Relaxed structures from a DFT study of these cases:
- bulk polar (Pca21) Hf0.5Zr0.5O2; ordered alloy, stress-free
- bulk hcp Co; stress-free
- a shorted capacitor of polar (Pca21) Hf0.5Zr0.5O2 (111) between Co(0001) electrodes; 6 cation planes thick, ordered alloy, hcp Co strained to fit the film, abrupt single-domain model

They can include metastable forms, forms that only their symmetry keeps from distorting, and reference structures, such as a clean host or a free molecule. Many lattices were held, and may come from another functional. Learned potentials proposed many of the starting structures, and made any amorphous part.

A periodic stack of film and electrode (54 Co, 12 Hf, 48 O and 12 Zr atoms, net moment 93 μB), relaxed in r2SCAN+rVV10 with its third lattice vector free:
126
Lattice="-3.4862 6.227 0 -7.2698 0 0 0.9599 0.3798 30.3024" pbc="T T T"
Hf -10.727 6.22 0.004
Zr -3.762 0.023 0.087
Zr -5.087 3.215 0.159
Hf -8.861 3.253 0.308
O -3.349 2.008 0.688
O -8.873 5.343 1.01
O -6.91 3.052 1.14
O -0.503 0.388 1.894
O -4.512 3.739 2.151
O -6.727 6.248 2.273
O -1.789 3.238 2.44
O -5.387 1.186 2.918
Hf -3.445 2.043 2.931
Zr -7.189 2.129 3.04
Zr -8.584 5.296 3.135
Hf -5.072 5.369 3.247
O -6.858 4.136 3.681
O -1.649 1.234 3.975
O -3.126 5.119 4.057
O -4.002 2.534 4.819
O -7.997 5.86 5.12
O -6.736 2.14 5.233
O -5.262 5.349 5.375
O -8.873 3.311 5.864
Hf -6.929 4.164 5.889
Zr -3.412 4.234 5.995
Zr -1.316 1.187 6.084
Hf -5.072 1.266 6.187
O -10.345 6.249 6.62
O -5.138 3.356 6.926
O -3.127 1.022 7.004
O -7.493 4.657 7.779
O -0.723 1.757 8.071
O -2.952 4.257 8.184
O -5.263 1.24 8.32
O -5.091 5.433 8.802
Hf -10.416 6.285 8.838
Zr -3.416 0.125 8.949
Zr -4.801 3.308 9.029
Hf -8.558 3.389 9.139
O -3.077 2.14 9.569
O -8.627 5.477 9.89
O -6.609 3.147 9.958
O -0.228 0.555 10.723
O -4.213 3.877 11.006
O -2.949 0.142 11.132
O -1.473 3.359 11.27
O -5.088 1.315 11.764
Hf -3.147 2.18 11.776
Zr -6.896 2.248 11.885
Zr -8.278 5.422 11.999
Hf -4.77 5.498 12.091
O -6.553 4.26 12.547
O -1.363 1.375 12.829
O -2.82 5.266 12.891
O -3.747 2.719 13.63
O -7.624 6.016 13.992
O -6.449 2.284 14.065
O -4.969 5.488 14.221
O -8.548 3.512 14.723
Hf -6.633 4.296 14.773
Zr -0.978 1.317 14.895
Zr -3.148 4.347 14.852
Hf -4.787 1.392 15.012
O -10.007 6.376 15.337
O -2.81 1.48 15.814
O -4.895 3.482 15.78
Co -6.823 0.42 17.308
Co -2.055 0.415 17.483
Co -5.569 2.537 17.495
Co -4.323 4.561 17.545
Co -3.089 2.506 17.576
Co -6.807 4.629 17.639
Co -4.434 0.433 17.715
Co -7.918 2.529 17.663
Co -1.875 4.566 17.67
Co -6.767 1.807 19.546
Co -1.943 1.832 19.536
Co -5.538 3.909 19.534
Co -4.253 5.999 19.468
Co -4.36 1.864 19.558
Co -7.947 3.912 19.628
Co -3.118 3.909 19.582
Co -9.137 5.994 19.557
Co -6.657 5.99 19.608
Co -4.431 0.445 21.621
Co -1.995 0.449 21.631
Co 0.409 0.438 21.644
Co -5.594 2.521 21.633
Co -3.166 2.518 21.643
Co -0.745 2.508 21.627
Co -4.333 4.603 21.606
Co -1.911 4.595 21.641
Co -6.743 4.596 21.652
Co -6.789 1.836 23.625
Co -4.376 1.838 23.616
Co -1.959 1.84 23.644
Co -7.962 3.908 23.602
Co -5.527 3.905 23.646
Co -3.125 3.909 23.613
Co -9.121 5.99 23.629
Co -6.702 5.995 23.615
Co -4.28 5.98 23.614
Co -6.755 4.587 25.638
Co -1.929 4.561 25.637
Co -2.007 0.426 25.685
Co 0.378 0.439 25.681
Co -4.436 0.463 25.689
Co -3.21 2.512 25.745
Co -0.743 2.507 25.672
Co -5.6 2.492 25.765
Co -4.331 4.587 25.753
Co -7.945 3.936 27.524
Co -9.17 5.973 27.514
Co -1.976 1.826 27.612
Co -6.73 6.003 27.606
Co -6.861 1.806 27.714
Co -5.539 3.893 27.682
Co -3.076 3.921 27.747
Co -4.319 5.965 27.744
Co -4.392 1.82 27.911
O -6.796 4.738 29.169
O -0.076 1.97 29.623
O -2.29 4.597 29.683
O -4.592 1.599 29.916
O -4.471 5.714 30.18
